Relaxed structures: Pna21 MgGeN2(010) on F-43m ZnS(110)

2 cells of MgGeN2(010) on 3 of ZnS(110), with [001] along [001]; the film is strained by +4.0% and +3.8% in the plane and −2.4% along its normal. The learned potential PET-MAD placed the film on the substrate, for up to three pairs of terminations. DFT then relaxed up to 6 Å on each side of the interface, with the rest of the substrate held and the rest of the film rigid, and the same atoms of each slab alone.

The interface (24 Ge, 24 Mg, 48 N, 30 S and 30 Zn atoms), relaxed in r2SCAN+rVV10:
156
Lattice="0 5.3705 0 -11.3925 0 0 0 0 50.4" pbc="T T F"
S -7.597 4.121 6.6
S -3.799 4.121 6.6
S -0.002 4.121 6.6
Zn -9.497 3.067 7.165
Zn -5.699 3.067 7.165
Zn -1.902 3.067 7.165
Zn -11.391 5.366 8.54
Zn -7.593 5.366 8.54
Zn -3.796 5.366 8.54
S -9.493 1.343 8.641
S -5.695 1.343 8.641
S -1.898 1.343 8.641
Zn -9.493 2.696 10.548
Zn -5.695 2.696 10.548
Zn -1.898 2.696 10.548
S -11.391 4.047 10.498
S -7.594 4.047 10.498
S -3.796 4.047 10.498
Zn -7.595 0 12.418
Zn -3.797 0 12.418
Zn 0 0 12.418
S -9.494 1.343 12.418
S -5.696 1.343 12.418
S -1.899 1.343 12.418
Zn -9.494 2.685 14.317
Zn -5.696 2.685 14.317
Zn -1.899 2.685 14.317
S -7.595 4.028 14.317
S -3.797 4.028 14.317
S 0 4.028 14.317
Zn -7.595 0 16.216
Zn -3.797 0 16.216
Zn 0 0 16.216
S -9.494 1.343 16.216
S -5.696 1.343 16.216
S -1.899 1.343 16.216
Zn -9.494 2.685 18.114
Zn -5.696 2.685 18.114
Zn -1.899 2.685 18.114
S -7.595 4.028 18.114
S -3.797 4.028 18.114
S 0 4.028 18.114
Zn -0.003 0.054 19.94
S -9.462 1.313 19.949
S -1.927 1.341 20.004
S -5.68 1.36 20.051
Zn -7.532 5.343 20.053
Zn -3.84 5.332 20.06
Zn -9.436 2.758 21.741
Zn -1.936 2.812 21.794
S -11.373 4.074 21.837
S -7.52 3.961 21.945
S -3.859 4.015 22.011
Zn -5.707 2.47 22.133
Zn -11.349 0.445 23.286
S -9.378 1.426 23.576
S -1.828 1.581 23.73
Zn -3.593 0.029 23.871
Zn -7.71 5.173 23.914
S -5.761 1.085 23.988
Mg -8.458 1.778 25.927
N -8.43 5.013 25.87
N -2.954 5.108 25.857
Mg -2.76 1.827 26.004
N -10.305 2.671 26.319
Ge -10.045 4.417 26.33
N -4.604 2.672 26.374
Ge -4.476 4.427 26.43
Mg -1.722 4.523 27.489
N -11.163 5.319 27.47
Mg -7.408 4.479 27.602
N -5.525 5.305 27.616
Ge -11.223 1.841 27.66
Ge -5.542 1.819 27.691
N -7.356 2.336 27.73
N -1.643 2.361 27.736
Ge -8.394 1.78 29.227
Ge -2.69 1.788 29.23
N -10.209 2.328 29.186
N -4.506 2.329 29.207
Mg -10.316 4.498 29.289
Mg -4.585 4.492 29.331
N -8.343 5.251 29.345
N -2.606 5.254 29.321
N -7.622 2.571 30.74
N -1.923 2.572 30.746
Mg -11.357 1.81 30.841
Mg -5.661 1.81 30.841
Ge -7.571 4.463 30.861
Ge -1.875 4.463 30.861
N -5.75 5.017 30.96
N -0.054 5.017 30.96
N -8.599 5.017 32.357
N -2.902 5.017 32.357
Mg -8.508 1.81 32.478
Mg -2.812 1.81 32.478
Ge -10.42 4.464 32.457
Ge -4.724 4.464 32.457
N -10.488 2.574 32.572
N -4.792 2.574 32.572
N -11.203 5.252 33.961
N -5.507 5.252 33.961
Ge -11.247 1.773 34.078
Ge -5.551 1.773 34.078
Mg -7.472 4.489 34.065
Mg -1.776 4.489 34.065
N -7.363 2.321 34.187
N -1.667 2.321 34.187
N -10.212 2.321 35.569
N -4.516 2.321 35.569
Ge -8.399 1.772 35.678
Ge -2.703 1.772 35.678
Mg -10.32 4.49 35.69
Mg -4.624 4.49 35.69
N -8.355 5.252 35.792
N -2.659 5.252 35.792
N -7.64 2.573 37.184
N -1.944 2.573 37.184
Mg -11.357 1.81 37.277
Mg -5.661 1.81 37.277
Ge -7.571 4.463 37.297
Ge -1.875 4.463 37.297
N -5.75 5.017 37.396
N -0.054 5.017 37.396
N -8.599 5.017 38.793
N -2.902 5.017 38.793
Mg -8.508 1.81 38.914
Mg -2.812 1.81 38.914
Ge -10.42 4.464 38.893
Ge -4.724 4.464 38.893
N -10.488 2.574 39.007
N -4.792 2.574 39.007
N -11.185 5.253 40.401
N -5.489 5.253 40.401
Ge -11.246 1.773 40.511
Ge -5.55 1.773 40.511
Mg -7.465 4.5 40.45
Mg -1.769 4.5 40.45
N -7.368 2.33 40.609
N -1.672 2.33 40.609
N -10.214 2.329 42.017
N -4.518 2.329 42.017
Ge -8.405 1.801 42.118
Ge -2.709 1.801 42.118
Mg -10.282 4.484 42.191
Mg -4.586 4.484 42.191
N -8.374 5.278 42.233
N -2.678 5.278 42.233
Ge -7.265 4.39 43.395
Ge -1.568 4.39 43.395
N -7.558 2.621 43.549
N -1.862 2.621 43.549
Mg -5.718 1.705 43.641
Mg -0.021 1.705 43.641
N -5.719 5.075 43.807
N -0.023 5.075 43.807

The strained slab of Pna21 MgGeN2(010) alone (24 Ge, 24 Mg and 48 N atoms), relaxed in r2SCAN+rVV10:
96
Lattice="0 5.3705 0 -11.3925 0 0 0 0 32" pbc="T T F"
N -8.558 5.096 7.076
N -2.862 5.096 7.076
Mg -8.547 1.729 7.226
Mg -2.851 1.729 7.226
N -10.39 2.635 7.339
N -4.694 2.635 7.339
Ge -10.106 4.408 7.48
Ge -4.409 4.408 7.48
N -11.221 5.29 8.648
N -5.524 5.29 8.648
Mg -7.432 4.499 8.684
Mg -1.736 4.499 8.684
Ge -11.244 1.813 8.761
Ge -5.547 1.813 8.761
N -7.357 2.349 8.861
N -1.661 2.349 8.861
N -10.21 2.342 10.274
N -4.514 2.342 10.274
Ge -8.393 1.787 10.362
Ge -2.696 1.787 10.362
Mg -10.307 4.512 10.418
Mg -4.611 4.511 10.418
N -8.33 5.263 10.475
N -2.634 5.263 10.475
N -7.622 2.583 11.867
N -1.925 2.583 11.867
Mg -11.353 1.822 11.964
Mg -5.657 1.822 11.964
Ge -7.567 4.476 11.984
Ge -1.871 4.476 11.984
N -5.746 5.029 12.083
N -0.05 5.029 12.083
N -8.595 5.029 13.48
N -2.898 5.029 13.48
Mg -8.504 1.823 13.601
Mg -2.808 1.823 13.601
Ge -10.416 4.476 13.58
Ge -4.72 4.476 13.58
N -10.484 2.586 13.694
N -4.788 2.586 13.694
N -11.199 5.265 15.084
N -5.503 5.265 15.084
Ge -11.243 1.786 15.201
Ge -5.547 1.786 15.201
Mg -7.468 4.502 15.187
Mg -1.772 4.502 15.187
N -7.359 2.334 15.31
N -1.663 2.334 15.31
N -10.208 2.334 16.692
N -4.512 2.334 16.692
Ge -8.395 1.785 16.8
Ge -2.699 1.785 16.8
Mg -10.316 4.502 16.813
Mg -4.62 4.502 16.813
N -8.351 5.264 16.915
N -2.655 5.264 16.915
N -7.636 2.586 18.307
N -1.94 2.586 18.307
Mg -11.353 1.822 18.4
Mg -5.657 1.822 18.4
Ge -7.567 4.476 18.42
Ge -1.871 4.476 18.42
N -5.746 5.029 18.519
N -0.05 5.029 18.519
N -8.595 5.029 19.916
N -2.898 5.029 19.916
Mg -8.504 1.823 20.037
Mg -2.808 1.823 20.037
Ge -10.416 4.476 20.016
Ge -4.72 4.476 20.016
N -10.484 2.586 20.13
N -4.788 2.586 20.13
N -11.181 5.265 21.524
N -5.485 5.265 21.524
Ge -11.242 1.785 21.634
Ge -5.546 1.785 21.634
Mg -7.461 4.513 21.573
Mg -1.765 4.513 21.573
N -7.364 2.342 21.732
N -1.668 2.342 21.732
N -10.21 2.342 23.14
N -4.514 2.342 23.14
Ge -8.401 1.814 23.241
Ge -2.705 1.814 23.241
Mg -10.278 4.497 23.314
Mg -4.582 4.497 23.314
N -8.37 5.29 23.356
N -2.674 5.29 23.356
Ge -7.261 4.403 24.517
Ge -1.564 4.403 24.517
N -7.554 2.633 24.672
N -1.858 2.633 24.672
Mg -5.714 1.717 24.764
Mg -0.018 1.717 24.764
N -5.715 5.087 24.929
N -0.019 5.087 24.929

The interface (24 Ge, 24 Mg, 48 N, 30 S and 30 Zn atoms), relaxed in r2SCAN+rVV10:
156
Lattice="0 5.3705 0 -11.3925 0 0 0 0 50.4" pbc="T T F"
S -7.597 4.121 6.676
S -3.799 4.121 6.676
S -0.002 4.121 6.676
Zn -9.497 3.067 7.241
Zn -5.699 3.067 7.241
Zn -1.902 3.067 7.241
Zn -11.391 5.366 8.616
Zn -7.593 5.366 8.616
Zn -3.796 5.366 8.616
S -9.493 1.343 8.718
S -5.695 1.343 8.718
S -1.898 1.343 8.718
Zn -9.493 2.696 10.624
Zn -5.695 2.696 10.624
Zn -1.898 2.696 10.624
S -11.391 4.047 10.575
S -7.594 4.047 10.575
S -3.796 4.047 10.575
Zn -7.595 0 12.495
Zn -3.797 0 12.495
Zn 0 0 12.495
S -9.494 1.343 12.495
S -5.696 1.343 12.495
S -1.899 1.343 12.495
Zn -9.494 2.685 14.393
Zn -5.696 2.685 14.393
Zn -1.899 2.685 14.393
S -7.595 4.028 14.393
S -3.797 4.028 14.393
S 0 4.028 14.393
Zn -7.595 0 16.292
Zn -3.797 0 16.292
Zn 0 0 16.292
S -9.494 1.343 16.292
S -5.696 1.343 16.292
S -1.899 1.343 16.292
Zn -9.494 2.685 18.191
Zn -5.696 2.685 18.191
Zn -1.899 2.685 18.191
S -7.595 4.028 18.191
S -3.797 4.028 18.191
S 0 4.028 18.191
Zn -7.613 0.034 20.018
S -9.508 1.344 20.09
S -5.692 1.325 20.061
S -1.888 1.365 20.105
Zn -0.038 5.342 20.126
Zn -3.742 5.362 20.12
Zn -5.66 2.818 21.814
Zn -9.517 2.729 21.96
S -3.768 4.006 22.007
S -0.031 3.952 22.005
S -7.596 4.135 21.978
Zn -1.941 2.53 22.171
Zn -7.572 0.655 23.26
S -1.98 0.847 23.762
S -5.546 1.595 23.77
Zn -11.112 5.253 23.887
S -9.5 1.567 23.955
Zn -4.07 5.16 24.061
N -5.058 4.636 25.72
N -10.866 4.741 25.805
Ge -5.298 2.876 26.026
Mg -6.897 0.197 26.076
Mg -1.347 0.251 26.068
Ge -10.928 3.021 26.23
N -6.958 2.22 26.293
N -1.111 2.229 26.363
N -4.108 2.22 27.328
Mg -4.236 0.092 27.498
Mg -9.932 0.184 27.49
N -9.788 2.314 27.488
Ge -8.003 2.877 27.627
Ge -2.325 2.856 27.575
N -2.307 4.739 27.688
N -7.962 4.771 27.667
N -1.635 2.057 29.13
Mg -5.297 2.792 29.144
Ge -7.219 0.185 29.203
Ge -1.539 0.173 29.202
N -7.27 2.07 29.151
Mg -11.04 2.811 29.188
N -11.102 4.995 29.265
N -5.396 4.981 29.261
N -8.267 4.976 30.673
N -2.572 4.971 30.684
Ge -10.083 0.166 30.782
Ge -4.386 0.166 30.782
Mg -8.17 2.819 30.803
Mg -2.474 2.819 30.803
N -10.15 2.056 30.896
N -4.454 2.056 30.896
N -10.865 4.748 32.286
N -5.169 4.748 32.286
Mg -7.135 0.141 32.39
Mg -1.438 0.141 32.39
Ge -10.909 2.856 32.403
Ge -5.213 2.856 32.403
N -7.026 2.308 32.512
N -1.329 2.308 32.512
N -9.874 2.308 33.894
N -4.178 2.308 33.894
Mg -9.982 0.14 34.015
Mg -4.286 0.14 34.015
Ge -8.062 2.857 34.003
Ge -2.365 2.857 34.003
N -8.017 4.748 34.117
N -2.321 4.748 34.117
N -7.303 2.057 35.51
N -1.606 2.057 35.51
Ge -7.234 0.166 35.622
Ge -1.538 0.166 35.622
Mg -11.019 2.82 35.602
Mg -5.323 2.82 35.602
N -11.109 4.983 35.721
N -5.413 4.983 35.721
N -8.261 4.983 37.118
N -2.565 4.983 37.118
Ge -10.083 0.166 37.218
Ge -4.386 0.166 37.218
Mg -8.17 2.819 37.239
Mg -2.474 2.819 37.239
N -10.15 2.056 37.332
N -4.454 2.056 37.332
N -10.865 4.748 38.722
N -5.169 4.748 38.722
Mg -7.135 0.141 38.825
Mg -1.438 0.141 38.825
Ge -10.909 2.856 38.839
Ge -5.213 2.856 38.839
N -7.026 2.308 38.948
N -1.329 2.308 38.948
N -9.881 2.311 40.333
N -4.185 2.311 40.333
Mg -9.968 0.138 40.41
Mg -4.272 0.138 40.41
Ge -8.059 2.864 40.433
Ge -2.363 2.864 40.433
N -7.993 4.757 40.546
N -2.297 4.757 40.546
N -7.294 2.072 41.955
N -1.597 2.072 41.955
Ge -7.231 0.185 42.074
Ge -1.534 0.185 42.074
Mg -11.039 2.848 42.092
Mg -5.343 2.848 42.092
N -11.129 4.966 42.192
N -5.433 4.966 42.192
Ge -9.916 0.399 43.344
Ge -4.22 0.399 43.344
N -8.305 4.939 43.47
N -2.609 4.939 43.47
Mg -8.321 2.916 43.574
Mg -2.625 2.916 43.574
N -10.118 2.075 43.732
N -4.421 2.075 43.732

The strained slab of Pna21 MgGeN2(010) alone (24 Ge, 24 Mg and 48 N atoms), relaxed in r2SCAN+rVV10:
96
Lattice="0 5.3705 0 -11.3925 0 0 0 0 32" pbc="T T F"
N -10.88 4.754 7.075
N -5.183 4.754 7.075
Mg -6.986 0.217 7.231
Mg -1.289 0.217 7.231
N -6.986 2.237 7.358
N -1.29 2.237 7.358
Ge -11.069 3.073 7.458
Ge -5.373 3.073 7.458
N -9.857 2.271 8.619
N -4.161 2.271 8.619
Mg -9.957 0.156 8.711
Mg -4.261 0.156 8.711
Ge -8.064 2.864 8.744
Ge -2.368 2.864 8.744
N -8.008 4.755 8.858
N -2.312 4.755 8.858
N -7.306 2.07 10.276
N -1.609 2.07 10.276
Ge -7.232 0.176 10.375
Ge -1.536 0.175 10.375
Mg -11.026 2.822 10.388
Mg -5.33 2.822 10.388
N -11.107 4.99 10.478
N -5.411 4.99 10.478
N -8.265 4.983 11.864
N -2.569 4.983 11.864
Ge -10.078 0.168 11.971
Ge -4.382 0.168 11.971
Mg -8.166 2.821 11.992
Mg -2.469 2.821 11.992
N -10.146 2.058 12.086
N -4.449 2.058 12.086
N -10.86 4.75 13.475
N -5.164 4.75 13.475
Mg -7.13 0.142 13.579
Mg -1.434 0.142 13.579
Ge -10.905 2.858 13.592
Ge -5.208 2.858 13.592
N -7.021 2.31 13.701
N -1.325 2.31 13.701
N -9.869 2.31 15.084
N -4.173 2.31 15.084
Mg -9.977 0.141 15.204
Mg -4.281 0.141 15.204
Ge -8.057 2.859 15.192
Ge -2.361 2.859 15.192
N -8.012 4.75 15.307
N -2.316 4.75 15.307
N -7.298 2.058 16.699
N -1.601 2.058 16.699
Ge -7.229 0.168 16.811
Ge -1.533 0.168 16.811
Mg -11.014 2.821 16.791
Mg -5.318 2.821 16.791
N -11.104 4.985 16.91
N -5.408 4.985 16.91
N -8.256 4.985 18.307
N -2.56 4.985 18.307
Ge -10.078 0.168 18.407
Ge -4.382 0.168 18.407
Mg -8.166 2.821 18.428
Mg -2.469 2.821 18.428
N -10.146 2.058 18.521
N -4.449 2.058 18.521
N -10.86 4.75 19.911
N -5.164 4.75 19.911
Mg -7.13 0.142 20.015
Mg -1.434 0.142 20.015
Ge -10.905 2.858 20.028
Ge -5.208 2.858 20.028
N -7.021 2.31 20.137
N -1.325 2.31 20.137
N -9.876 2.313 21.522
N -4.18 2.313 21.522
Mg -9.963 0.14 21.599
Mg -4.267 0.14 21.599
Ge -8.055 2.866 21.622
Ge -2.358 2.866 21.622
N -7.988 4.758 21.735
N -2.292 4.758 21.735
N -7.289 2.074 23.144
N -1.593 2.074 23.144
Ge -7.226 0.187 23.264
Ge -1.53 0.187 23.264
Mg -11.034 2.85 23.281
Mg -5.338 2.85 23.281
N -11.124 4.968 23.381
N -5.428 4.968 23.381
Ge -9.911 0.401 24.533
Ge -4.215 0.401 24.533
N -8.3 4.941 24.66
N -2.604 4.941 24.66
Mg -8.316 2.918 24.763
Mg -2.62 2.918 24.763
N -10.113 2.077 24.921
N -4.417 2.077 24.921
